Relaxed structures from a DFT study of an adlayer of atomic I on Al-terminated Al3Ti(110)

They can include metastable forms and reference structures, such as a clean host or a free molecule. Learned potentials proposed many of the starting structures, and made any amorphous part.

A slab (Al66ITi18), relaxed in rev-vdW-DF2 with the first 48 atoms held:
85
Lattice="10.842 0 0 -2.7105 12.9145 0 0 0 25" pbc="T T F"
Al 1.355 2.152 6
Al 4.066 2.152 6
Al 6.776 2.152 6
Al 9.487 2.152 6
Al -1.355 6.457 6
Al 1.355 6.457 6
Al 4.066 6.457 6
Al 6.776 6.457 6
Al -1.355 10.762 6
Al 1.355 10.762 6
Al 4.066 10.762 6
Al 6.776 10.762 6
Al 0 0 7.355
Ti 2.711 0 7.355
Al 5.421 0 7.355
Ti 8.132 0 7.355
Ti 0 4.305 7.355
Al 2.71 4.305 7.355
Ti 5.421 4.305 7.355
Al 8.132 4.305 7.355
Al 0 8.61 7.355
Ti 2.711 8.61 7.355
Al 5.421 8.61 7.355
Ti 8.131 8.61 7.355
Al 1.355 2.152 8.71
Al 4.066 2.152 8.71
Al 6.776 2.152 8.71
Al 9.487 2.152 8.71
Al -1.355 6.457 8.71
Al 1.355 6.457 8.71
Al 4.066 6.457 8.71
Al 6.776 6.457 8.71
Al -1.355 10.762 8.71
Al 1.355 10.762 8.71
Al 4.066 10.762 8.71
Al 6.776 10.762 8.71
Ti 0 0 10.066
Al 2.711 0 10.066
Ti 5.421 0 10.066
Al 8.132 0 10.066
Al 0 4.305 10.066
Ti 2.71 4.305 10.066
Al 5.421 4.305 10.066
Ti 8.132 4.305 10.066
Ti 0 8.61 10.066
Al 2.711 8.61 10.066
Ti 5.421 8.61 10.066
Al 8.131 8.61 10.066
Al 1.355 2.154 11.406
Al 4.068 2.151 11.41
Al 6.774 2.151 11.411
Al 9.488 2.154 11.408
Al -1.353 6.464 11.396
Al 1.353 6.465 11.397
Al 4.064 6.458 11.407
Al 6.779 6.457 11.407
Al -1.356 10.762 11.408
Al 1.356 10.762 11.407
Al 4.065 10.764 11.407
Al 6.778 10.764 11.406
Ti 8.132 0.001 12.783
Ti 0.001 4.296 12.756
Ti 5.421 4.302 12.776
Ti 2.718 8.616 12.764
Ti 8.124 8.614 12.764
Ti 0 12.904 12.786
Al 0 8.579 12.929
Al 2.706 4.305 12.982
Al 8.137 4.304 12.98
Al 5.421 8.62 12.955
Al -2.709 12.911 12.969
Al 2.711 12.912 12.967
Al 1.354 2.15 14.063
Al 4.067 2.15 14.068
Al 6.774 2.151 14.067
Al 9.491 2.151 14.064
Al 1.405 6.481 14.105
Al 4.083 6.468 14.055
Al 6.76 6.468 14.054
Al 9.439 6.481 14.103
Al -1.355 10.745 14.062
Al 1.357 10.746 14.061
Al 4.064 10.757 14.061
Al 6.779 10.757 14.061
I 0 6.376 16.51

A slab (Al66I3Ti18), relaxed in rev-vdW-DF2 with the first 48 atoms held:
87
Lattice="10.842 0 0 -2.7105 12.9145 0 0 0 25" pbc="T T F"
Al 1.355 2.152 6
Al 4.066 2.152 6
Al 6.776 2.152 6
Al 9.487 2.152 6
Al -1.355 6.457 6
Al 1.355 6.457 6
Al 4.066 6.457 6
Al 6.776 6.457 6
Al -1.355 10.762 6
Al 1.355 10.762 6
Al 4.066 10.762 6
Al 6.776 10.762 6
Al 0 0 7.355
Ti 2.711 0 7.355
Al 5.421 0 7.355
Ti 8.132 0 7.355
Ti 0 4.305 7.355
Al 2.71 4.305 7.355
Ti 5.421 4.305 7.355
Al 8.132 4.305 7.355
Al 0 8.61 7.355
Ti 2.711 8.61 7.355
Al 5.421 8.61 7.355
Ti 8.131 8.61 7.355
Al 1.355 2.152 8.71
Al 4.066 2.152 8.71
Al 6.776 2.152 8.71
Al 9.487 2.152 8.71
Al -1.355 6.457 8.71
Al 1.355 6.457 8.71
Al 4.066 6.457 8.71
Al 6.776 6.457 8.71
Al -1.355 10.762 8.71
Al 1.355 10.762 8.71
Al 4.066 10.762 8.71
Al 6.776 10.762 8.71
Ti 0 0 10.066
Al 2.711 0 10.066
Ti 5.421 0 10.066
Al 8.132 0 10.066
Al 0 4.305 10.066
Ti 2.71 4.305 10.066
Al 5.421 4.305 10.066
Ti 8.132 4.305 10.066
Ti 0 8.61 10.066
Al 2.711 8.61 10.066
Ti 5.421 8.61 10.066
Al 8.131 8.61 10.066
Al 6.772 2.15 11.395
Al 1.356 2.154 11.404
Al 4.064 2.151 11.396
Al 9.481 2.15 11.405
Al 1.354 6.449 11.399
Al 4.059 6.45 11.392
Al -1.355 6.457 11.406
Al 6.773 6.454 11.403
Al -1.36 10.763 11.396
Al 1.351 10.763 11.406
Al 4.067 10.76 11.407
Al 6.776 10.765 11.395
Ti 5.413 12.913 12.749
Ti 2.703 0.01 12.754
Ti -0.015 4.292 12.767
Ti 5.421 4.315 12.751
Ti 2.703 8.627 12.762
Ti 8.124 8.595 12.764
Al 5.413 0.044 12.931
Al 2.708 4.328 12.947
Al 8.125 12.878 12.929
Al 8.12 4.289 12.976
Al -0.007 8.613 13.003
Al 5.413 8.615 12.997
Al 1.327 2.141 14.054
Al 4 2.133 14.096
Al 6.822 2.119 14.095
Al 9.495 2.13 14.053
Al 1.294 6.428 14.111
Al 4.101 6.438 14.103
Al 6.784 6.445 14.056
Al 9.464 6.439 14.059
Al -1.305 10.805 14.095
Al 1.363 10.793 14.059
Al 4.035 10.793 14.057
Al 6.71 10.804 14.091
I 5.411 2.384 16.474
I 2.714 6.55 16.503
I 8.118 10.529 16.467

A slab (Al66I3Ti18), relaxed in rev-vdW-DF2 with the first 48 atoms held:
87
Lattice="10.842 0 0 -2.7105 12.9145 0 0 0 25" pbc="T T F"
Al 1.355 2.152 6
Al 4.066 2.152 6
Al 6.776 2.152 6
Al 9.487 2.152 6
Al -1.355 6.457 6
Al 1.355 6.457 6
Al 4.066 6.457 6
Al 6.776 6.457 6
Al -1.355 10.762 6
Al 1.355 10.762 6
Al 4.066 10.762 6
Al 6.776 10.762 6
Al 0 0 7.355
Ti 2.711 0 7.355
Al 5.421 0 7.355
Ti 8.132 0 7.355
Ti 0 4.305 7.355
Al 2.71 4.305 7.355
Ti 5.421 4.305 7.355
Al 8.132 4.305 7.355
Al 0 8.61 7.355
Ti 2.711 8.61 7.355
Al 5.421 8.61 7.355
Ti 8.131 8.61 7.355
Al 1.355 2.152 8.71
Al 4.066 2.152 8.71
Al 6.776 2.152 8.71
Al 9.487 2.152 8.71
Al -1.355 6.457 8.71
Al 1.355 6.457 8.71
Al 4.066 6.457 8.71
Al 6.776 6.457 8.71
Al -1.355 10.762 8.71
Al 1.355 10.762 8.71
Al 4.066 10.762 8.71
Al 6.776 10.762 8.71
Ti 0 0 10.066
Al 2.711 0 10.066
Ti 5.421 0 10.066
Al 8.132 0 10.066
Al 0 4.305 10.066
Ti 2.71 4.305 10.066
Al 5.421 4.305 10.066
Ti 8.132 4.305 10.066
Ti 0 8.61 10.066
Al 2.711 8.61 10.066
Ti 5.421 8.61 10.066
Al 8.131 8.61 10.066
Al 1.358 2.161 11.392
Al 4.065 2.159 11.399
Al 6.774 2.153 11.413
Al 9.489 2.156 11.408
Al -1.351 6.464 11.393
Al 1.352 6.46 11.394
Al 4.062 6.454 11.403
Al 6.78 6.456 11.405
Al -1.354 10.756 11.397
Al 1.353 10.758 11.396
Al 4.063 10.763 11.409
Al 6.779 10.763 11.41
Ti -0.008 4.305 12.746
Ti 2.71 0 12.768
Ti 8.131 0.002 12.775
Ti 5.43 4.308 12.76
Ti 2.726 8.599 12.756
Ti 8.113 8.61 12.752
Al 2.707 4.28 12.929
Al -0.001 8.604 12.905
Al 5.413 0 13.01
Al 8.136 4.315 12.973
Al 5.42 8.607 12.957
Al -2.703 12.909 13.011
Al 1.31 2.176 14.108
Al 4.116 2.183 14.119
Al 6.794 2.163 14.065
Al 9.47 2.159 14.06
Al 1.416 6.486 14.089
Al 4.087 6.454 14.051
Al 6.756 6.466 14.051
Al 9.423 6.503 14.086
Al -1.414 10.71 14.098
Al 1.412 10.71 14.097
Al 4.081 10.745 14.059
Al 6.754 10.745 14.059
I -0.001 6.208 16.449
I 2.702 2.28 16.51
I -0.002 10.789 16.477

A slab (Al66I3Ti18), relaxed in rev-vdW-DF2 with the first 48 atoms held:
87
Lattice="10.842 0 0 -2.7105 12.9145 0 0 0 25" pbc="T T F"
Al 1.355 2.152 6
Al 4.066 2.152 6
Al 6.776 2.152 6
Al 9.487 2.152 6
Al -1.355 6.457 6
Al 1.355 6.457 6
Al 4.066 6.457 6
Al 6.776 6.457 6
Al -1.355 10.762 6
Al 1.355 10.762 6
Al 4.066 10.762 6
Al 6.776 10.762 6
Al 0 0 7.355
Ti 2.711 0 7.355
Al 5.421 0 7.355
Ti 8.132 0 7.355
Ti 0 4.305 7.355
Al 2.71 4.305 7.355
Ti 5.421 4.305 7.355
Al 8.132 4.305 7.355
Al 0 8.61 7.355
Ti 2.711 8.61 7.355
Al 5.421 8.61 7.355
Ti 8.131 8.61 7.355
Al 1.355 2.152 8.71
Al 4.066 2.152 8.71
Al 6.776 2.152 8.71
Al 9.487 2.152 8.71
Al -1.355 6.457 8.71
Al 1.355 6.457 8.71
Al 4.066 6.457 8.71
Al 6.776 6.457 8.71
Al -1.355 10.762 8.71
Al 1.355 10.762 8.71
Al 4.066 10.762 8.71
Al 6.776 10.762 8.71
Ti 0 0 10.066
Al 2.711 0 10.066
Ti 5.421 0 10.066
Al 8.132 0 10.066
Al 0 4.305 10.066
Ti 2.71 4.305 10.066
Al 5.421 4.305 10.066
Ti 8.132 4.305 10.066
Ti 0 8.61 10.066
Al 2.711 8.61 10.066
Ti 5.421 8.61 10.066
Al 8.131 8.61 10.066
Al 4.067 2.144 11.393
Al 6.771 2.148 11.398
Al 1.354 2.151 11.403
Al 9.482 2.152 11.408
Al -1.352 6.463 11.395
Al 1.349 6.462 11.397
Al 4.06 6.457 11.405
Al 6.777 6.453 11.406
Al -1.355 10.753 11.396
Al 1.35 10.759 11.396
Al 4.06 10.764 11.405
Al 6.777 10.763 11.406
Ti 2.696 -0.001 12.747
Ti 8.133 -0.001 12.762
Ti -0.005 4.3 12.764
Ti 5.415 4.313 12.76
Ti 2.72 8.621 12.757
Ti 8.111 8.607 12.754
Al 5.409 0.027 12.945
Al -0.006 8.614 12.911
Al 2.706 4.308 13
Al 8.125 4.305 12.995
Al 5.415 8.614 12.959
Al 8.13 12.901 12.978
Al 1.33 2.139 14.057
Al 4.006 2.127 14.1
Al 6.821 2.123 14.107
Al 9.495 2.137 14.059
Al 1.408 6.512 14.094
Al 4.077 6.476 14.056
Al 6.749 6.476 14.056
Al 9.419 6.508 14.089
Al -1.418 10.722 14.095
Al 1.402 10.737 14.096
Al 4.075 10.762 14.052
Al 6.75 10.752 14.052
I 5.398 2.267 16.495
I -0.009 6.238 16.459
I -0.007 10.924 16.476

A slab (Al66I3Ti18), relaxed in rev-vdW-DF2 with the first 48 atoms held:
87
Lattice="10.842 0 0 -2.7105 12.9145 0 0 0 25" pbc="T T F"
Al 1.355 2.152 6
Al 4.066 2.152 6
Al 6.776 2.152 6
Al 9.487 2.152 6
Al -1.355 6.457 6
Al 1.355 6.457 6
Al 4.066 6.457 6
Al 6.776 6.457 6
Al -1.355 10.762 6
Al 1.355 10.762 6
Al 4.066 10.762 6
Al 6.776 10.762 6
Al 0 0 7.355
Ti 2.711 0 7.355
Al 5.421 0 7.355
Ti 8.132 0 7.355
Ti 0 4.305 7.355
Al 2.71 4.305 7.355
Ti 5.421 4.305 7.355
Al 8.132 4.305 7.355
Al 0 8.61 7.355
Ti 2.711 8.61 7.355
Al 5.421 8.61 7.355
Ti 8.131 8.61 7.355
Al 1.355 2.152 8.71
Al 4.066 2.152 8.71
Al 6.776 2.152 8.71
Al 9.487 2.152 8.71
Al -1.355 6.457 8.71
Al 1.355 6.457 8.71
Al 4.066 6.457 8.71
Al 6.776 6.457 8.71
Al -1.355 10.762 8.71
Al 1.355 10.762 8.71
Al 4.066 10.762 8.71
Al 6.776 10.762 8.71
Ti 0 0 10.066
Al 2.711 0 10.066
Ti 5.421 0 10.066
Al 8.132 0 10.066
Al 0 4.305 10.066
Ti 2.71 4.305 10.066
Al 5.421 4.305 10.066
Ti 8.132 4.305 10.066
Ti 0 8.61 10.066
Al 2.711 8.61 10.066
Ti 5.421 8.61 10.066
Al 8.131 8.61 10.066
Al 1.354 2.154 11.402
Al 4.067 2.151 11.403
Al 6.775 2.151 11.403
Al 9.488 2.154 11.405
Al 1.355 6.45 11.393
Al 4.066 6.449 11.393
Al 6.777 6.452 11.393
Al 9.485 6.452 11.393
Al -1.355 10.764 11.409
Al 1.358 10.767 11.394
Al 4.063 10.767 11.395
Al 6.777 10.764 11.409
Ti -0.001 4.298 12.748
Ti 2.701 0.019 12.77
Ti 8.143 0.018 12.771
Ti 5.421 4.286 12.751
Ti 2.71 8.604 12.773
Ti 8.131 8.62 12.762
Al 2.71 4.318 12.91
Al 8.131 4.32 12.927
Al 2.712 12.899 12.923
Al 0.001 0.022 12.966
Al 0.003 8.609 13.022
Al 5.418 8.61 13.024
Al 1.353 2.174 14.055
Al 4.068 2.164 14.059
Al 6.776 2.159 14.057
Al 9.489 2.17 14.058
Al -1.323 6.41 14.088
Al 1.332 6.411 14.104
Al 4.09 6.409 14.104
Al 6.741 6.408 14.089
Al -1.376 10.785 14.06
Al 1.299 10.814 14.095
Al 4.123 10.813 14.097
Al 6.798 10.785 14.061
I 2.712 6.335 16.518
I 8.131 6.646 16.484
I 2.71 10.701 16.476

A slab (Al66I4Ti18), relaxed in rev-vdW-DF2 with the first 48 atoms held:
88
Lattice="10.842 0 0 -2.7105 12.9145 0 0 0 25" pbc="T T F"
Al 1.355 2.152 6
Al 4.066 2.152 6
Al 6.776 2.152 6
Al 9.487 2.152 6
Al -1.355 6.457 6
Al 1.355 6.457 6
Al 4.066 6.457 6
Al 6.776 6.457 6
Al -1.355 10.762 6
Al 1.355 10.762 6
Al 4.066 10.762 6
Al 6.776 10.762 6
Al 0 0 7.355
Ti 2.711 0 7.355
Al 5.421 0 7.355
Ti 8.132 0 7.355
Ti 0 4.305 7.355
Al 2.71 4.305 7.355
Ti 5.421 4.305 7.355
Al 8.132 4.305 7.355
Al 0 8.61 7.355
Ti 2.711 8.61 7.355
Al 5.421 8.61 7.355
Ti 8.131 8.61 7.355
Al 1.355 2.152 8.71
Al 4.066 2.152 8.71
Al 6.776 2.152 8.71
Al 9.487 2.152 8.71
Al -1.355 6.457 8.71
Al 1.355 6.457 8.71
Al 4.066 6.457 8.71
Al 6.776 6.457 8.71
Al -1.355 10.762 8.71
Al 1.355 10.762 8.71
Al 4.066 10.762 8.71
Al 6.776 10.762 8.71
Ti 0 0 10.066
Al 2.711 0 10.066
Ti 5.421 0 10.066
Al 8.132 0 10.066
Al 0 4.305 10.066
Ti 2.71 4.305 10.066
Al 5.421 4.305 10.066
Ti 8.132 4.305 10.066
Ti 0 8.61 10.066
Al 2.711 8.61 10.066
Ti 5.421 8.61 10.066
Al 8.131 8.61 10.066
Al 1.354 2.149 11.392
Al 6.776 2.148 11.392
Al 9.485 2.144 11.393
Al 4.063 2.152 11.393
Al 1.356 6.448 11.398
Al -1.354 6.456 11.405
Al 4.062 6.45 11.396
Al 6.772 6.456 11.405
Al -1.361 10.764 11.397
Al 1.349 10.761 11.406
Al 4.07 10.758 11.407
Al 6.779 10.765 11.395
Ti 2.714 0.009 12.741
Ti -0.013 4.303 12.744
Ti 5.425 4.315 12.745
Ti 5.41 12.91 12.738
Ti 2.707 8.625 12.764
Ti 8.129 8.602 12.768
Al 5.417 0.035 12.926
Al 8.128 12.91 12.908
Al 2.707 4.331 12.958
Al 8.127 4.289 12.992
Al -0.002 8.617 13.007
Al 5.416 8.617 13.002
Al 1.381 2.12 14.09
Al 4.032 2.127 14.092
Al 6.8 2.112 14.092
Al 9.451 2.104 14.089
Al 1.299 6.439 14.114
Al 4.11 6.441 14.112
Al 6.785 6.446 14.059
Al 9.47 6.443 14.06
Al -1.293 10.825 14.089
Al 1.37 10.798 14.059
Al 4.041 10.798 14.058
Al 6.708 10.821 14.086
I 8.126 10.504 16.442
I -0.002 2.291 16.487
I 5.415 2.342 16.491
I 2.707 6.481 16.508

A slab (Al66I4Ti18), relaxed in rev-vdW-DF2 with the first 48 atoms held:
88
Lattice="10.842 0 0 -2.7105 12.9145 0 0 0 25" pbc="T T F"
Al 1.355 2.152 6
Al 4.066 2.152 6
Al 6.776 2.152 6
Al 9.487 2.152 6
Al -1.355 6.457 6
Al 1.355 6.457 6
Al 4.066 6.457 6
Al 6.776 6.457 6
Al -1.355 10.762 6
Al 1.355 10.762 6
Al 4.066 10.762 6
Al 6.776 10.762 6
Al 0 0 7.355
Ti 2.711 0 7.355
Al 5.421 0 7.355
Ti 8.132 0 7.355
Ti 0 4.305 7.355
Al 2.71 4.305 7.355
Ti 5.421 4.305 7.355
Al 8.132 4.305 7.355
Al 0 8.61 7.355
Ti 2.711 8.61 7.355
Al 5.421 8.61 7.355
Ti 8.131 8.61 7.355
Al 1.355 2.152 8.71
Al 4.066 2.152 8.71
Al 6.776 2.152 8.71
Al 9.487 2.152 8.71
Al -1.355 6.457 8.71
Al 1.355 6.457 8.71
Al 4.066 6.457 8.71
Al 6.776 6.457 8.71
Al -1.355 10.762 8.71
Al 1.355 10.762 8.71
Al 4.066 10.762 8.71
Al 6.776 10.762 8.71
Ti 0 0 10.066
Al 2.711 0 10.066
Ti 5.421 0 10.066
Al 8.132 0 10.066
Al 0 4.305 10.066
Ti 2.71 4.305 10.066
Al 5.421 4.305 10.066
Ti 8.132 4.305 10.066
Ti 0 8.61 10.066
Al 2.711 8.61 10.066
Ti 5.421 8.61 10.066
Al 8.131 8.61 10.066
Al 6.774 2.148 11.392
Al 1.361 2.155 11.403
Al 4.068 2.152 11.393
Al 9.482 2.153 11.404
Al 4.062 6.449 11.39
Al -1.354 6.455 11.41
Al 1.357 6.451 11.397
Al 6.776 6.453 11.406
Al -1.354 10.765 11.393
Al 1.355 10.769 11.393
Al 4.067 10.77 11.393
Al 6.776 10.765 11.393
Ti 2.703 0.014 12.737
Ti 8.141 0.001 12.734
Ti -0.009 4.291 12.765
Ti 5.431 4.306 12.753
Ti 2.712 8.614 12.772
Ti 8.132 8.596 12.763
Al 5.422 0.016 12.898
Al 2.714 4.324 12.932
Al 8.133 12.888 12.925
Al 8.128 4.287 12.977
Al 0.004 8.61 13.025
Al 5.419 8.616 13.023
Al 1.336 2.136 14.051
Al 4.001 2.113 14.086
Al 6.844 2.099 14.082
Al 9.506 2.126 14.051
Al 1.302 6.417 14.113
Al 4.115 6.427 14.102
Al 6.798 6.443 14.061
Al 9.471 6.435 14.066
Al -1.319 10.814 14.087
Al 1.325 10.824 14.095
Al 4.097 10.823 14.094
Al 6.746 10.815 14.086
I 5.423 2.438 16.435
I 2.724 6.397 16.498
I 8.131 10.545 16.478
I 2.712 10.793 16.495

A slab (Al66I4Ti18), relaxed in rev-vdW-DF2 with the first 48 atoms held:
88
Lattice="10.842 0 0 -2.7105 12.9145 0 0 0 25" pbc="T T F"
Al 1.355 2.152 6
Al 4.066 2.152 6
Al 6.776 2.152 6
Al 9.487 2.152 6
Al -1.355 6.457 6
Al 1.355 6.457 6
Al 4.066 6.457 6
Al 6.776 6.457 6
Al -1.355 10.762 6
Al 1.355 10.762 6
Al 4.066 10.762 6
Al 6.776 10.762 6
Al 0 0 7.355
Ti 2.711 0 7.355
Al 5.421 0 7.355
Ti 8.132 0 7.355
Ti 0 4.305 7.355
Al 2.71 4.305 7.355
Ti 5.421 4.305 7.355
Al 8.132 4.305 7.355
Al 0 8.61 7.355
Ti 2.711 8.61 7.355
Al 5.421 8.61 7.355
Ti 8.131 8.61 7.355
Al 1.355 2.152 8.71
Al 4.066 2.152 8.71
Al 6.776 2.152 8.71
Al 9.487 2.152 8.71
Al -1.355 6.457 8.71
Al 1.355 6.457 8.71
Al 4.066 6.457 8.71
Al 6.776 6.457 8.71
Al -1.355 10.762 8.71
Al 1.355 10.762 8.71
Al 4.066 10.762 8.71
Al 6.776 10.762 8.71
Ti 0 0 10.066
Al 2.711 0 10.066
Ti 5.421 0 10.066
Al 8.132 0 10.066
Al 0 4.305 10.066
Ti 2.71 4.305 10.066
Al 5.421 4.305 10.066
Ti 8.132 4.305 10.066
Ti 0 8.61 10.066
Al 2.711 8.61 10.066
Ti 5.421 8.61 10.066
Al 8.131 8.61 10.066
Al 1.353 2.143 11.395
Al 4.062 2.148 11.406
Al 9.489 2.146 11.399
Al 6.78 2.15 11.407
Al 1.354 6.454 11.405
Al 4.068 6.456 11.407
Al 6.777 6.455 11.396
Al 9.482 6.452 11.391
Al -1.354 10.755 11.389
Al 1.355 10.753 11.394
Al 4.065 10.753 11.393
Al 6.775 10.754 11.387
Ti 2.717 0.003 12.743
Ti 8.123 0.011 12.744
Ti 8.13 8.626 12.743
Ti 0.008 4.314 12.75
Ti 5.413 4.307 12.771
Ti 2.71 8.602 12.754
Al -0.006 8.634 12.943
Al 5.425 8.633 12.944
Al -0.001 0.036 12.965
Al 2.705 4.302 12.987
Al 8.136 4.34 12.963
Al 2.711 12.907 12.998
Al 1.404 2.143 14.112
Al 4.08 2.152 14.058
Al 6.761 2.16 14.06
Al 9.435 2.155 14.116
Al -1.297 6.448 14.089
Al 6.717 6.446 14.098
Al 1.373 6.468 14.056
Al 4.045 6.47 14.058
Al 1.385 10.736 14.102
Al 4.039 10.738 14.104
Al -1.382 10.758 14.094
Al 6.798 10.761 14.094
I -0.002 2.175 16.512
I 8.139 6.764 16.454
I 5.436 10.841 16.511
I -0.014 10.854 16.507

A slab (Al66I4Ti18), relaxed in rev-vdW-DF2 with the first 48 atoms held:
88
Lattice="10.842 0 0 -2.7105 12.9145 0 0 0 25" pbc="T T F"
Al 1.355 2.152 6
Al 4.066 2.152 6
Al 6.776 2.152 6
Al 9.487 2.152 6
Al -1.355 6.457 6
Al 1.355 6.457 6
Al 4.066 6.457 6
Al 6.776 6.457 6
Al -1.355 10.762 6
Al 1.355 10.762 6
Al 4.066 10.762 6
Al 6.776 10.762 6
Al 0 0 7.355
Ti 2.711 0 7.355
Al 5.421 0 7.355
Ti 8.132 0 7.355
Ti 0 4.305 7.355
Al 2.71 4.305 7.355
Ti 5.421 4.305 7.355
Al 8.132 4.305 7.355
Al 0 8.61 7.355
Ti 2.711 8.61 7.355
Al 5.421 8.61 7.355
Ti 8.131 8.61 7.355
Al 1.355 2.152 8.71
Al 4.066 2.152 8.71
Al 6.776 2.152 8.71
Al 9.487 2.152 8.71
Al -1.355 6.457 8.71
Al 1.355 6.457 8.71
Al 4.066 6.457 8.71
Al 6.776 6.457 8.71
Al -1.355 10.762 8.71
Al 1.355 10.762 8.71
Al 4.066 10.762 8.71
Al 6.776 10.762 8.71
Ti 0 0 10.066
Al 2.711 0 10.066
Ti 5.421 0 10.066
Al 8.132 0 10.066
Al 0 4.305 10.066
Ti 2.71 4.305 10.066
Al 5.421 4.305 10.066
Ti 8.132 4.305 10.066
Ti 0 8.61 10.066
Al 2.711 8.61 10.066
Ti 5.421 8.61 10.066
Al 8.131 8.61 10.066
Al 9.489 2.147 11.394
Al 1.353 2.152 11.393
Al 4.061 2.155 11.402
Al 6.78 2.151 11.403
Al 1.359 6.449 11.392
Al 4.064 6.451 11.397
Al 6.775 6.456 11.41
Al 9.486 6.454 11.406
Al -1.356 10.768 11.394
Al 1.353 10.768 11.392
Al 4.068 10.766 11.393
Al 6.779 10.768 11.393
Ti 2.718 0.015 12.736
Ti 8.125 0.001 12.734
Ti -0.012 4.304 12.75
Ti 5.429 4.29 12.765
Ti 2.71 8.609 12.772
Ti 8.132 8.605 12.764
Al 0 0.015 12.907
Al 2.705 4.324 12.934
Al 2.711 12.89 12.907
Al 8.135 4.285 12.981
Al 0.004 8.614 13.027
Al 5.417 8.612 13.025
Al 1.415 2.12 14.089
Al 4.084 2.132 14.052
Al 6.759 2.121 14.05
Al 9.425 2.103 14.091
Al 1.302 6.423 14.103
Al 4.12 6.414 14.109
Al 6.793 6.436 14.065
Al 9.465 6.443 14.062
Al -1.317 10.83 14.085
Al 1.33 10.815 14.1
Al 4.091 10.812 14.101
Al 6.739 10.825 14.083
I 0.003 2.344 16.46
I 2.699 6.424 16.494
I 8.134 10.573 16.468
I 2.708 10.824 16.512

A slab (Al66I5Ti18), relaxed in rev-vdW-DF2 with the first 48 atoms held:
89
Lattice="10.842 0 0 -2.7105 12.9145 0 0 0 25" pbc="T T F"
Al 1.355 2.152 6
Al 4.066 2.152 6
Al 6.776 2.152 6
Al 9.487 2.152 6
Al -1.355 6.457 6
Al 1.355 6.457 6
Al 4.066 6.457 6
Al 6.776 6.457 6
Al -1.355 10.762 6
Al 1.355 10.762 6
Al 4.066 10.762 6
Al 6.776 10.762 6
Al 0 0 7.355
Ti 2.711 0 7.355
Al 5.421 0 7.355
Ti 8.132 0 7.355
Ti 0 4.305 7.355
Al 2.71 4.305 7.355
Ti 5.421 4.305 7.355
Al 8.132 4.305 7.355
Al 0 8.61 7.355
Ti 2.711 8.61 7.355
Al 5.421 8.61 7.355
Ti 8.131 8.61 7.355
Al 1.355 2.152 8.71
Al 4.066 2.152 8.71
Al 6.776 2.152 8.71
Al 9.487 2.152 8.71
Al -1.355 6.457 8.71
Al 1.355 6.457 8.71
Al 4.066 6.457 8.71
Al 6.776 6.457 8.71
Al -1.355 10.762 8.71
Al 1.355 10.762 8.71
Al 4.066 10.762 8.71
Al 6.776 10.762 8.71
Ti 0 0 10.066
Al 2.711 0 10.066
Ti 5.421 0 10.066
Al 8.132 0 10.066
Al 0 4.305 10.066
Ti 2.71 4.305 10.066
Al 5.421 4.305 10.066
Ti 8.132 4.305 10.066
Ti 0 8.61 10.066
Al 2.711 8.61 10.066
Ti 5.421 8.61 10.066
Al 8.131 8.61 10.066
Al 1.353 2.146 11.386
Al 4.066 2.146 11.387
Al 6.776 2.149 11.391
Al 9.485 2.149 11.391
Al 1.356 6.448 11.392
Al 4.064 6.445 11.391
Al 6.777 6.444 11.391
Al 9.485 6.448 11.391
Al -1.353 10.757 11.397
Al 1.353 10.757 11.395
Al 4.063 10.76 11.408
Al 6.779 10.759 11.407
Ti 2.71 0.011 12.741
Ti -0.002 4.319 12.74
Ti 5.42 4.307 12.738
Ti 2.717 8.617 12.746
Ti 8.122 8.616 12.746
Ti 8.13 0 12.761
Al 0.004 0.024 12.957
Al 5.415 0.025 12.954
Al 2.709 4.33 12.956
Al 8.13 4.329 12.956
Al -0.001 8.649 12.977
Al 5.42 8.609 13.007
Al 1.382 2.14 14.084
Al 4.035 2.139 14.086
Al 6.806 2.135 14.091
Al 9.457 2.136 14.092
Al 4.091 6.447 14.105
Al 6.75 6.448 14.107
Al -1.332 6.461 14.105
Al 1.329 6.461 14.106
Al -1.413 10.759 14.108
Al 1.411 10.759 14.105
Al 4.081 10.774 14.061
Al 6.759 10.774 14.06
I 0.007 2.402 16.478
I 5.415 2.402 16.476
I 2.704 6.451 16.52
I 8.138 6.452 16.519
I 0.001 10.923 16.488
